Relaxed structures: Fd-3m ZnGa2O4(100) on Fd-3m MgRh2O4(100)

1 cell of ZnGa2O4(100) on 1 of MgRh2O4(100), with [011] along [011]; the film is strained by +2.5% and +2.5% in the plane and −2.9% along its normal. The learned potential PET-MAD placed the film on the substrate, for up to three pairs of terminations. DFT then relaxed up to 6 Å on each side of the interface, with the rest of the substrate held and the rest of the film rigid, and the same atoms of each slab alone.

The interface (18 Ga, 11 Mg, 80 O, 22 Rh and 9 Zn atoms), relaxed in r2SCAN+rVV10:
140
Lattice="6.029 0 0 0 6.029 0 0 0 56" pbc="T T F"
O 1.213 0.339 6.95
O 4.456 1.802 7.617
Rh 2.656 1.122 7.662
Mg 5.793 0.157 8.234
Rh 1.586 2.942 9.412
Rh 4.557 2.853 9.364
O 3.095 4.239 9.354
O 0.013 4.351 9.362
O 0.091 1.558 9.568
O 3.018 1.564 9.557
Mg 2.998 5.821 10.482
O 1.377 3.05 11.45
O 4.663 3.058 11.434
Rh 0.003 4.541 11.482
O 1.392 0.005 11.624
O 4.65 0.009 11.606
Rh 0.015 1.52 11.551
Mg 3.034 3.009 12.575
O 0 1.392 13.576
O 0 4.637 13.576
Rh 1.507 0 13.657
Rh 4.522 0 13.657
O 3.015 1.392 13.739
O 3.015 4.637 13.739
Mg 0 3.015 14.723
O 1.623 0 15.707
O 4.407 0 15.707
Rh 3.015 1.507 15.789
Rh 3.015 4.522 15.789
O 1.623 3.015 15.87
O 4.407 3.015 15.87
Mg 0 0 16.855
O 3.015 1.623 17.839
O 3.015 4.407 17.839
Rh 1.507 3.015 17.92
Rh 4.522 3.015 17.92
O 0 1.623 18.002
O 0 4.407 18.002
Mg 3.015 0 18.986
O 1.392 3.015 19.971
O 4.637 3.015 19.971
O 1.392 0 20.133
O 4.637 0 20.133
Rh 0 1.507 20.052
Rh 0 4.522 20.052
Mg 3.015 3.015 21.118
O 0 1.392 22.102
O 0 4.637 22.102
Rh 1.507 0 22.183
Rh 4.522 0 22.183
O 3.015 1.392 22.265
O 3.015 4.637 22.265
Mg 0 3.015 23.249
O 1.623 0 24.234
O 4.407 0 24.234
Rh 3.015 1.507 24.315
Rh 3.015 4.522 24.315
O 1.623 3.015 24.397
O 4.407 3.015 24.397
Mg 0.001 0 25.385
O 3.013 1.624 26.361
Rh 1.505 3.014 26.444
Rh 4.519 3.014 26.445
O 3.013 4.404 26.361
O 6.026 1.629 26.526
O 6.026 4.399 26.526
Mg 3.022 -0.001 27.514
O 1.38 3.014 28.487
O 4.636 3.014 28.49
Rh 6.019 1.505 28.574
Rh 6.019 4.522 28.574
O 1.373 6.028 28.637
O 4.626 6.028 28.693
Mg 3.009 3.013 29.644
O 6.026 1.348 30.612
O 6.026 4.679 30.612
Rh 1.546 6.028 30.677
Ga 4.548 6.028 30.677
O 3.087 1.364 30.751
O 3.087 4.663 30.751
Zn 0.053 3.013 31.704
O 4.417 6.028 32.648
Ga 3.076 1.503 32.715
Ga 3.076 4.523 32.715
O 1.75 6.027 32.7
O 1.726 3.013 32.757
O 4.412 3.013 32.765
Zn 0.049 6.027 33.719
O 3.071 1.675 34.667
Ga 1.563 3.014 34.722
Ga 4.577 3.013 34.726
O 3.072 4.351 34.667
O 0.057 1.674 34.779
O 0.055 4.352 34.779
Zn 3.069 6.027 35.733
Ga 0.056 1.505 36.736
O 1.4 3.019 36.676
O 4.743 3.008 36.675
Ga 0.056 4.519 36.736
O 1.398 0.004 36.796
O 4.742 6.023 36.795
Zn 3.072 3.012 37.745
O 0.05 1.34 38.696
O 0.06 4.683 38.695
O 3.067 1.34 38.814
O 3.075 4.683 38.816
Ga 1.564 6.028 38.756
Ga 4.578 6.026 38.755
Zn 0.055 3.011 39.765
O 4.415 0.004 40.714
O 1.729 6.023 40.713
Ga 3.07 1.505 40.774
O 1.728 3.009 40.834
O 4.413 3.018 40.835
Ga 3.07 4.52 40.774
Zn 0.058 6.027 41.784
O 3.075 1.669 42.734
O 3.065 4.355 42.735
Ga 1.564 3.012 42.794
Ga 4.578 3.014 42.794
O 0.06 1.668 42.854
O 0.052 4.355 42.853
Zn 3.064 6.027 43.761
O 4.739 0.014 44.811
Ga 0.072 1.509 44.82
O 1.4 3.014 44.764
O 4.745 3.009 44.761
Ga 0.042 4.525 44.808
O 1.395 6.012 44.823
Zn 3.077 2.938 45.812
Ga 4.524 0.046 46.731
O 0.067 1.306 46.808
O 0.022 4.769 46.762
Ga 1.594 5.995 46.755
O 3.026 1.237 46.879
O 3.109 4.68 46.971
Zn 0.053 3.052 47.982
Ga 3.032 3.489 48.665
O 4.554 2.814 48.995
O 1.397 3.748 49.074

The strained slab of Fd-3m ZnGa2O4(100) alone (18 Ga, 36 O and 9 Zn atoms), relaxed in r2SCAN+rVV10:
63
Lattice="6.029 0 0 0 6.029 0 0 0 32" pbc="T T F"
O 5.309 4.359 6.704
O 0.295 1.46 6.788
Ga 5.591 5.992 7.107
Zn 0.008 3.007 7.764
O 4.41 0.045 8.794
O 1.827 5.981 8.889
Ga 3.008 1.455 9.03
O 1.75 3.028 8.955
O 4.326 2.979 9
Ga 3.104 4.554 9.004
Zn 0.128 0.007 9.938
O 3.045 1.67 10.949
Ga 1.549 3.033 10.936
Ga 4.569 2.997 10.947
O 3.082 4.351 10.937
O 0.054 1.673 11.002
O 0.047 4.359 10.998
Zn 3.063 6.022 11.988
O 1.394 3.02 12.906
O 4.737 3.009 12.905
O 1.392 0.005 13.027
Ga 0.05 1.506 12.966
Ga 0.05 4.52 12.966
O 4.736 6.024 13.026
Zn 3.066 3.013 13.976
O 0.044 1.341 14.927
O 0.055 4.684 14.926
Ga 1.558 0 14.986
O 3.061 1.341 15.045
O 3.069 4.684 15.046
Ga 4.572 6.027 14.986
Zn 0.049 3.013 15.995
O 4.409 0.005 16.945
O 1.723 6.024 16.944
Ga 3.064 1.506 17.005
Ga 3.064 4.521 17.005
O 1.722 3.01 17.065
O 4.407 3.019 17.065
Zn 0.052 6.028 18.015
O 3.069 1.67 18.965
Ga 1.558 3.013 19.024
Ga 4.572 3.015 19.025
O 3.059 4.356 18.965
O 0.054 1.669 19.085
O 0.046 4.356 19.084
Zn 3.058 6.028 19.992
O 4.733 0.015 21.042
O 1.394 3.015 20.994
O 4.739 3.01 20.991
Ga 0.036 4.526 21.039
Ga 0.066 1.51 21.051
O 1.39 6.013 21.053
Zn 3.071 2.939 22.043
Ga 4.518 0.047 22.961
O 0.061 1.308 23.039
O 0.017 4.769 22.993
Ga 1.588 5.996 22.986
O 3.02 1.238 23.11
O 3.103 4.681 23.202
Zn 0.047 3.053 24.212
Ga 3.026 3.49 24.896
O 4.548 2.815 25.226
O 1.391 3.749 25.304

The interface (18 Ga, 11 Mg, 80 O, 22 Rh and 9 Zn atoms), relaxed in r2SCAN+rVV10:
140
Lattice="6.029 0 0 0 6.029 0 0 0 56" pbc="T T F"
O 4.646 0.403 6.93
Rh 3.31 1.569 7.346
O 1.822 2.651 7.441
Mg 5.857 5.991 8.324
O 3.011 1.567 9.337
Rh 1.51 2.958 9.313
O 6.012 1.563 9.43
Rh 4.463 2.939 9.351
O 2.999 4.285 9.409
O 5.999 4.333 9.366
Mg 2.999 5.911 10.433
O 1.368 3.013 11.414
O 4.668 3.011 11.402
Rh 6.028 1.499 11.466
Rh 6.025 4.514 11.452
O 1.373 6.025 11.549
O 4.634 6.024 11.546
Mg 3.006 3.018 12.516
O 0 1.392 13.509
O 0 4.637 13.509
Rh 1.507 0 13.59
Rh 4.522 0 13.59
O 3.015 1.392 13.672
O 3.015 4.637 13.672
Mg 0 3.015 14.656
O 1.623 0 15.64
O 4.407 0 15.64
Rh 3.015 1.507 15.722
Rh 3.015 4.522 15.722
O 1.623 3.015 15.803
O 4.407 3.015 15.803
Mg 0 0 16.788
O 3.015 1.623 17.772
O 3.015 4.407 17.772
O 0 1.623 17.935
Rh 1.507 3.015 17.853
Rh 4.522 3.015 17.853
O 0 4.407 17.935
Mg 3.015 0 18.919
O 1.392 3.015 19.904
O 4.637 3.015 19.904
Rh 0 1.507 19.985
Rh 0 4.522 19.985
O 1.392 0 20.067
O 4.637 0 20.067
Mg 3.015 3.015 21.051
O 0 1.392 22.035
O 0 4.637 22.035
Rh 1.507 0 22.117
Rh 4.522 0 22.117
O 3.015 1.392 22.198
O 3.015 4.637 22.198
Mg 0 3.015 23.182
O 1.623 0 24.167
O 4.407 0 24.167
Rh 3.015 1.507 24.248
Rh 3.015 4.522 24.248
O 1.623 3.015 24.33
O 4.407 3.015 24.33
Mg 0.001 0 25.318
O 3.013 1.624 26.294
O 3.013 4.404 26.294
Rh 1.505 3.014 26.377
Rh 4.519 3.014 26.378
O 6.026 1.629 26.459
O 6.026 4.399 26.459
Mg 3.022 -0.001 27.447
O 1.38 3.014 28.42
O 4.636 3.014 28.423
Rh 6.019 1.505 28.507
Rh 6.019 4.522 28.507
O 1.373 6.028 28.569
O 4.627 6.028 28.626
Mg 3.009 3.014 29.577
O 6.026 1.348 30.545
O 6.026 4.679 30.545
Rh 1.546 6.028 30.609
Ga 4.548 6.028 30.61
O 3.087 1.364 30.684
O 3.087 4.663 30.684
Zn 0.053 3.013 31.637
Ga 3.076 1.503 32.647
Ga 3.076 4.523 32.647
O 1.75 6.028 32.632
O 4.417 6.028 32.581
O 1.726 3.013 32.689
O 4.412 3.013 32.697
Zn 0.049 6.028 33.651
O 3.071 1.675 34.599
O 3.072 4.351 34.599
O 0.057 1.674 34.711
Ga 1.563 3.014 34.654
Ga 4.577 3.013 34.658
O 0.055 4.353 34.711
Zn 3.069 6.028 35.665
O 1.4 3.019 36.608
O 4.743 3.008 36.607
O 1.398 0.004 36.728
Ga 0.056 1.505 36.668
Ga 0.056 4.519 36.668
O 4.742 6.023 36.728
Zn 3.072 3.013 37.678
O 0.05 1.34 38.628
O 0.06 4.683 38.628
O 3.067 1.34 38.747
O 3.075 4.683 38.748
Ga 1.564 6.028 38.688
Ga 4.578 6.027 38.687
Zn 0.055 3.012 39.697
O 4.415 0.005 40.647
O 1.729 6.023 40.646
Ga 3.07 1.505 40.707
Ga 3.07 4.52 40.707
O 1.728 3.009 40.767
O 4.413 3.018 40.767
Zn 0.057 6.027 41.716
O 3.075 1.669 42.667
Ga 1.564 3.012 42.726
Ga 4.578 3.014 42.727
O 3.064 4.355 42.667
O 0.06 1.668 42.787
O 0.052 4.355 42.786
Zn 2.997 6.027 43.729
O 4.742 0.029 44.681
Ga 0.082 1.504 44.743
O 1.391 3.008 44.69
O 4.755 2.993 44.682
Ga 0.069 4.535 44.738
O 1.368 0.007 44.871
Zn 3.062 2.885 45.729
Ga 4.447 0.025 46.548
O 3.131 4.621 46.718
O 5.947 4.727 46.675
O 3.034 1.244 46.806
O 5.986 1.355 46.787
Ga 1.516 0.013 46.96
Zn 5.518 3.05 47.651
Ga 3.022 4.353 48.639
O 1.641 5.422 48.749
O 4.393 3.404 49.093

The strained slab of Fd-3m ZnGa2O4(100) alone (18 Ga, 36 O and 9 Zn atoms), relaxed in r2SCAN+rVV10:
63
Lattice="6.029 0 0 0 6.029 0 0 0 32" pbc="T T F"
O 5.712 1.288 6.614
O 3.631 4.611 6.949
Ga 4.724 5.97 7.05
Zn 0.022 2.411 8.06
Ga 3.041 4.47 8.741
O 1.71 2.913 8.92
O 1.821 5.996 8.902
O 4.471 0.061 8.972
O 4.371 2.873 9.02
Ga 3.041 1.376 9.155
Zn 0.173 6.018 9.965
O 3.058 4.325 10.825
O 0.07 1.682 11.017
O 3.039 1.671 11.018
Ga 1.56 3.037 10.959
Ga 4.56 3.026 10.956
O 0.055 4.347 11.007
Zn 3.064 5.956 11.967
O 1.395 3.019 12.913
O 4.737 3.009 12.912
O 1.393 0.004 13.033
Ga 0.05 1.506 12.973
Ga 0.05 4.519 12.973
O 4.737 6.024 13.033
Zn 3.067 3.013 13.982
O 0.044 1.341 14.933
O 0.055 4.684 14.933
Ga 1.558 6.028 14.993
Ga 4.573 6.027 14.992
O 3.061 1.341 15.052
O 3.069 4.683 15.053
Zn 0.05 3.012 16.002
O 4.409 0.005 16.952
Ga 3.064 1.505 17.012
Ga 3.065 4.52 17.012
O 1.723 6.023 16.951
O 1.722 3.009 17.072
O 4.407 3.019 17.072
Zn 0.052 6.027 18.021
O 3.07 1.669 18.971
Ga 1.558 3.012 19.031
Ga 4.573 3.014 19.032
O 3.059 4.355 18.972
O 0.055 1.668 19.092
O 0.046 4.355 19.09
Zn 2.991 6.027 20.034
O 4.737 0.03 20.985
Ga 0.077 1.504 21.047
O 1.385 3.008 20.995
O 4.75 2.993 20.987
Ga 0.063 4.535 21.043
O 1.363 0.007 21.175
Zn 3.057 2.885 22.033
Ga 4.441 0.026 22.852
O 3.125 4.622 23.023
O 5.941 4.728 22.98
O 3.029 1.244 23.11
O 5.981 1.356 23.092
Ga 1.511 0.013 23.264
Zn 5.512 3.05 23.956
Ga 3.016 4.353 24.944
O 1.636 5.423 25.054
O 4.388 3.404 25.398

The interface (18 Ga, 11 Mg, 80 O, 22 Rh and 9 Zn atoms), relaxed in r2SCAN+rVV10:
140
Lattice="6.029 0 0 0 6.029 0 0 0 56" pbc="T T F"
O 1.213 0.339 6.835
Rh 2.656 1.122 7.548
O 4.456 1.802 7.503
Mg 5.793 0.157 8.12
Rh 4.557 2.853 9.249
O 3.095 4.239 9.239
O 0.013 4.351 9.248
Rh 1.586 2.942 9.297
O 3.018 1.564 9.442
O 0.091 1.558 9.453
Mg 2.998 5.821 10.368
O 1.377 3.05 11.335
O 4.663 3.058 11.319
Rh 0.015 1.52 11.436
Rh 0.003 4.541 11.368
O 1.392 0.005 11.51
O 4.65 0.009 11.491
Mg 3.034 3.009 12.46
Rh 1.507 0 13.543
Rh 4.522 0 13.543
O 0 1.392 13.461
O 0 4.637 13.461
O 3.015 1.392 13.624
O 3.015 4.637 13.624
Mg 0 3.015 14.609
O 1.623 0 15.593
O 4.407 0 15.593
Rh 3.015 1.507 15.674
Rh 3.015 4.522 15.674
O 1.623 3.015 15.756
O 4.407 3.015 15.756
Mg 0 0 16.74
O 3.015 1.623 17.724
O 3.015 4.407 17.724
Rh 1.507 3.015 17.806
Rh 4.522 3.015 17.806
O 0 1.623 17.887
O 0 4.407 17.887
Mg 3.015 0 18.872
Rh 0 1.507 19.938
O 1.392 3.015 19.856
O 4.637 3.015 19.856
Rh 0 4.522 19.938
O 1.392 0 20.019
O 4.637 0 20.019
Mg 3.015 3.015 21.003
O 0 1.392 21.988
O 0 4.637 21.988
Rh 1.507 0 22.069
Rh 4.522 0 22.069
O 3.015 1.392 22.151
O 3.015 4.637 22.151
Mg 0 3.015 23.135
O 1.623 0 24.119
O 4.407 0 24.119
Rh 3.015 1.507 24.201
Rh 3.015 4.522 24.201
O 1.623 3.015 24.282
O 4.407 3.015 24.282
Mg 0.002 6.019 25.274
O 3.017 1.627 26.244
Rh 1.509 3.017 26.333
Rh 4.533 3.007 26.322
O 3.024 4.405 26.257
O 0.013 1.619 26.405
O 6.022 4.415 26.458
Mg 3.047 0.014 27.432
O 4.695 2.952 28.339
Rh 6.028 1.43 28.447
O 1.404 2.997 28.374
Rh 6.027 4.475 28.506
O 1.388 5.96 28.559
O 4.625 5.996 28.632
Mg 3.146 3.155 29.418
O 5.981 1.278 30.482
O 2.626 1.628 30.552
O 0.243 4.305 30.6
Rh 1.484 5.921 30.599
O 2.992 4.595 30.743
Zn 4.233 0.354 30.817
Ga 1.065 2.644 31.031
O 1.453 5.746 32.629
Ga 3.024 4.385 32.7
O 4.491 5.811 32.714
O 1.417 3.102 32.772
O 4.535 3.175 32.793
Ga 5.952 4.508 32.807
Zn 1.458 1.356 33.793
Ga 4.485 2.968 34.709
O 3.121 4.495 34.66
O 5.813 4.529 34.728
Ga 4.45 6.005 34.717
O 3.129 1.461 34.79
O 5.811 1.455 34.799
Zn 1.472 4.487 35.76
O 4.462 0.127 36.687
Ga 2.962 1.472 36.747
Ga 5.976 1.472 36.747
O 4.473 2.813 36.686
O 1.448 0.129 36.807
O 1.458 2.815 36.806
Zn 4.469 4.485 37.756
O 0.112 1.478 38.707
O 2.798 1.467 38.706
Ga 1.455 2.978 38.766
O 0.112 4.49 38.825
O 2.798 4.482 38.827
Ga 1.453 5.993 38.767
Zn 4.469 1.472 39.776
O 1.448 3.142 40.725
O 1.458 5.828 40.724
O 4.463 3.144 40.846
Ga 2.961 4.487 40.785
Ga 5.976 4.487 40.785
O 4.472 5.829 40.845
Zn 1.454 1.47 41.795
O 3.126 4.492 42.746
O 5.812 4.482 42.745
Ga 4.467 2.978 42.805
Ga 4.469 5.993 42.805
O 3.126 1.476 42.864
O 5.813 1.467 42.865
Zn 1.454 4.56 43.807
O 4.473 0.137 44.769
Ga 5.977 1.445 44.821
Ga 2.946 1.459 44.817
O 1.423 2.814 44.759
O 4.488 2.801 44.761
O 1.445 0.159 44.949
Zn 4.596 4.494 45.807
Ga 1.427 3.11 46.626
O 2.754 1.61 46.753
O 2.86 4.426 46.797
O 0.097 1.57 46.865
O 0.208 4.523 46.884
Ga 1.439 0.011 47.038
Zn 4.431 2.039 47.73
Ga 3.128 4.535 48.718
O 2.059 5.915 48.828
O 4.077 3.163 49.171
